Relaxed surfaces of Pd2Be4Se5S (P-4m2)

Miller indices refer to the conventional cell with roughly a = 3.6 Å, c = 16.6 Å. A slab's termination, or an adsorbate's site, needn't be the most stable one. Unless it was free, the lattice is the bulk crystal's, which may come from another functional.

A (001) slab (8 Be, 4 Pd, 2 S and 10 Se atoms), relaxed in r2SCAN with the first 14 atoms held:
24
Lattice="3.631 0 0 0 7.2619 0 0 0 30.8583" pbc="T T F"
Se 0 0 12.028
Se 0 3.631 12.028
Be 0 1.815 13.283
Be 0 5.446 13.283
Se 1.815 1.815 14.579
Se 1.815 5.446 14.579
Be 1.815 0 15.879
Be 1.815 3.631 15.879
S 0 0 17.041
S 0 3.631 17.041
Be 0 1.815 18.204
Be 0 5.446 18.204
Se 1.815 1.815 19.504
Se 1.815 5.446 19.504
Se 0 0.006 8.594
Pd 1.815 1.815 8.573
Se 0 3.625 8.594
Pd 1.815 3.819 10.387
Pd 1.815 7.074 10.387
Be 1.815 3.676 20.83
Be 1.815 7.217 20.83
Se 0 3.662 22.384
Se 0 7.231 22.384
Pd 1.815 5.446 22.481

A (116) slab (24 Be, 12 Pd, 6 S and 30 Se atoms), relaxed in r2SCAN:
72
Lattice="5.135 0 0 0 22.6308 0 0 0 24.3822" pbc="T T F"
Se 0.082 9.81 7.005
Se 5.101 6.087 7.238
Se 2.537 13.919 7.42
S 0.006 2.506 7.644
Pd 1.571 11.73 7.56
Se 5.125 18.042 7.623
Se 5.108 21.69 7.598
Be 0.913 7.974 7.726
Pd 1.125 15.875 7.802
Be 0.923 4.287 7.93
Be 0.977 19.873 8.128
Be 1.04 0.839 8.156
Se 2.648 8.016 9.009
Be 3.9 6.194 9.101
Pd 3.908 10.154 9.106
Be 3.871 2.532 9.313
Se 2.609 4.378 9.281
Se 0.044 12.182 9.299
Pd 3.935 14.281 9.376
Be 3.921 18.123 9.442
S 2.611 0.813 9.491
Se 2.61 19.925 9.546
Be 3.912 21.738 9.483
Se 2.61 16.311 9.604
Se 0.037 6.265 10.955
Be 1.316 4.461 11.112
Pd 1.383 8.337 11.113
Be 1.314 0.8 11.225
Se 0.029 2.628 11.169
Se 2.662 10.411 11.21
Se 0.021 18.16 11.34
S 0.029 21.708 11.273
Pd 1.314 12.44 11.353
Be 1.313 16.347 11.416
Be 1.326 19.99 11.389
Se 0.047 14.552 11.498
Se 2.614 4.495 12.884
Se 2.588 0.886 13.042
Be 3.881 2.7 12.966
Pd 3.882 6.606 13.029
Be 3.893 21.687 12.994
S 2.597 19.969 13.11
Se 0.095 8.635 13.172
Se 2.596 16.418 13.213
Be 3.881 18.247 13.157
Pd 3.951 10.709 13.269
Be 3.883 14.585 13.27
Se 2.604 12.781 13.428
Se 0.043 2.735 14.778
Se 0.043 21.752 14.837
Be 1.354 0.923 14.941
S 0.044 18.233 14.891
Be 1.345 19.939 14.899
Pd 1.367 4.765 15.006
Se 2.612 6.864 15.084
Se 0.041 14.668 15.101
Be 1.303 16.514 15.069
Pd 1.34 8.892 15.277
Be 1.333 12.852 15.282
Se 0.08 11.03 15.373
Be 3.607 18.208 16.226
Be 3.545 21.804 16.254
Be 3.491 14.759 16.452
Pd 3.693 3.171 16.58
Be 3.48 11.072 16.657
S 2.573 16.54 16.738
Se 2.558 1.004 16.759
Pd 4.138 7.316 16.822
Se 2.54 19.987 16.784
Se 5.104 5.127 16.962
Se 2.533 12.959 17.144
Se 2.649 9.236 17.377

A (001) slab (4 Be, 2 Pd, 1 S and 5 Se atoms), relaxed in r2SCAN with the first 6 atoms held:
12
Lattice="3.631 0 0 0 3.631 0 0 0 29.2462" pbc="T T F"
Be 1.815 0 11.671
Se 1.815 1.815 12.967
Be 0 1.815 14.267
S 0 0 15.429
Be 1.815 0 16.591
Se 1.815 1.815 17.891
Se 0 0 7.148
Pd 0 1.815 8.743
Se 0 0 10.419
Be 0 1.815 19.174
Se 0 0 20.453
Pd 1.815 0 21.921

A (100) slab (12 Be, 6 Pd, 3 S and 15 Se atoms), relaxed in r2SCAN with the first 12 atoms held:
36
Lattice="3.631 0 0 0 16.5783 0 0 0 23.3574" pbc="T T F"
Be 0 4.531 10.771
Se 1.815 5.827 10.771
Be 0 9.451 10.771
Se 1.815 10.751 10.771
Pd 0 14.966 10.771
Se 0 0 12.586
Pd 1.815 1.612 12.586
Se 0 3.276 12.586
Be 1.815 7.127 12.586
S 0 8.289 12.586
Be 1.815 12.048 12.586
Se 0 13.303 12.586
Se 1.815 5.933 7.01
Se 1.815 10.751 7.012
Pd 0 14.915 7.214
Be 0 4.914 7.539
Be 0 9.778 7.64
Se 0 3.266 8.929
Be 1.815 7.111 8.921
Be 1.815 11.989 8.876
Se 0 16.566 8.924
Pd 1.815 1.6 8.951
S 0 8.267 9.015
Se 0 13.26 8.967
Se 1.815 5.792 14.394
Be 0 9.484 14.401
Se 1.815 10.786 14.393
Be 0 4.494 14.455
Pd 0 14.988 14.48
Pd 1.815 1.691 15.685
Be 1.815 12.497 15.747
Be 1.815 7.46 15.77
Se 0 0.094 16.165
S 0 8.351 16.155
Se 0 3.299 16.272
Se 0 13.397 16.429

A (201) slab (24 Be, 12 Pd, 6 S and 30 Se atoms), relaxed in r2SCAN with the first 26 atoms held:
72
Lattice="3.631 0 0 0 33.3549 0 0 0 24.9326" pbc="T T F"
Pd 0 14.68 10.574
Se 0 32.96 10.749
Pd 1.815 1.207 10.925
Se 0 2.861 11.106
Be 0 20.786 11.243
Se 1.815 22.074 11.384
Be 1.815 6.689 11.525
S 0 7.845 11.652
Be 0 25.677 11.778
Se 1.815 26.97 11.92
Be 1.815 11.581 12.061
Se 0 12.828 12.197
Pd 0 31.159 12.379
Se 0 16.085 12.554
Pd 1.815 17.687 12.73
Se 0 19.341 12.911
Be 0 3.911 13.047
Se 1.815 5.199 13.188
Be 1.815 23.169 13.33
S 0 24.324 13.456
Be 0 8.802 13.583
Se 1.815 10.095 13.724
Be 1.815 28.061 13.866
Se 0 29.308 14.002
Pd 0 14.284 14.183
Se 0 32.564 14.359
Se 0 0.067 7.301
Se 0 3.339 7.396
Pd 1.815 1.661 7.68
Se 1.815 22.56 7.683
S 0 8.282 8.109
Be 0 21.477 8.101
Se 1.815 27.395 8.213
Be 1.815 7.352 8.395
Se 0 13.321 8.432
Be 0 26.353 8.715
Pd 0 31.624 8.806
Be 1.815 12.349 8.987
Se 0 16.482 8.971
Be 0 4.274 9.347
Se 0 19.71 9.327
Pd 1.815 18.037 9.361
Se 1.815 5.554 9.593
Be 1.815 23.542 9.684
S 0 24.696 9.913
Be 0 9.217 9.975
Se 1.815 10.506 10.134
Be 1.815 28.434 10.195
Se 0 29.681 10.366
Pd 1.815 0.816 14.518
Se 0 2.458 14.75
Be 0 20.3 14.924
Se 1.815 21.616 14.988
Be 1.815 6.273 15.168
S 0 7.431 15.198
Be 0 25.296 15.382
Se 1.815 26.611 15.532
Be 1.815 11.142 15.756
Se 0 12.425 15.832
Pd 0 30.707 15.968
Se 0 15.781 16.087
Be 0 3.937 16.321
Pd 1.815 17.331 16.36
Be 1.815 23.126 16.522
Be 0 8.786 16.727
Se 0 18.976 16.679
Se 1.815 4.898 16.943
S 0 23.984 17.004
Be 1.815 28.132 17.077
Se 1.815 9.685 17.455
Pd 0 14.011 17.656
Se 0 29.039 17.774

A (100) slab (24 Be, 12 Pd, 6 S and 30 Se atoms), relaxed in r2SCAN with the first 38 atoms held:
72
Lattice="3.631 0 0 0 33.1567 0 0 0 25.1729" pbc="T T F"
Se 0 0 10.771
Pd 1.815 1.612 10.771
Se 0 3.276 10.771
Be 1.815 7.127 10.771
S 0 8.289 10.771
Be 1.815 12.048 10.771
Se 0 13.303 10.771
Se 0 16.578 10.771
Pd 1.815 18.19 10.771
Se 0 19.854 10.771
Be 1.815 23.705 10.771
S 0 24.868 10.771
Be 1.815 28.626 10.771
Se 0 29.881 10.771
Be 0 4.531 12.586
Se 1.815 5.827 12.586
Be 0 9.451 12.586
Se 1.815 10.751 12.586
Pd 0 14.966 12.586
Be 0 21.109 12.586
Se 1.815 22.405 12.586
Be 0 26.03 12.586
Se 1.815 27.33 12.586
Pd 0 31.545 12.586
Se 0 0 14.402
Pd 1.815 1.612 14.402
Se 0 3.276 14.402
Be 1.815 7.127 14.402
S 0 8.289 14.402
Be 1.815 12.048 14.402
Se 0 13.303 14.402
Se 0 16.578 14.402
Pd 1.815 18.19 14.402
Se 0 19.854 14.402
Be 1.815 23.705 14.402
S 0 24.868 14.402
Be 1.815 28.626 14.402
Se 0 29.881 14.402
Se 0 3.349 7.028
Se 0 13.446 6.988
S 0 8.342 7.204
Se 0 0.086 7.289
Pd 1.815 1.708 7.478
Be 1.815 7.44 7.592
Be 1.815 12.47 7.58
Be 0 4.48 8.866
Se 1.815 22.51 8.851
Se 1.815 27.415 8.869
Se 1.815 5.788 8.975
Be 0 9.47 8.955
Se 1.815 10.789 8.957
Pd 0 14.907 8.969
Pd 0 31.62 8.983
Be 0 21.49 9.358
Be 0 26.422 9.444
Be 0 9.844 15.729
Be 0 4.911 15.815
Pd 0 15.042 16.189
Se 1.815 22.366 16.198
Be 0 26.049 16.218
Se 1.815 27.368 16.216
Pd 0 31.485 16.204
Se 1.815 5.932 16.322
Se 1.815 10.837 16.304
Be 0 21.059 16.307
Be 1.815 24.018 17.581
Be 1.815 29.049 17.593
Pd 1.815 18.287 17.695
Se 0 16.664 17.884
S 0 24.921 17.969
Se 0 19.927 18.145
Se 0 30.024 18.185
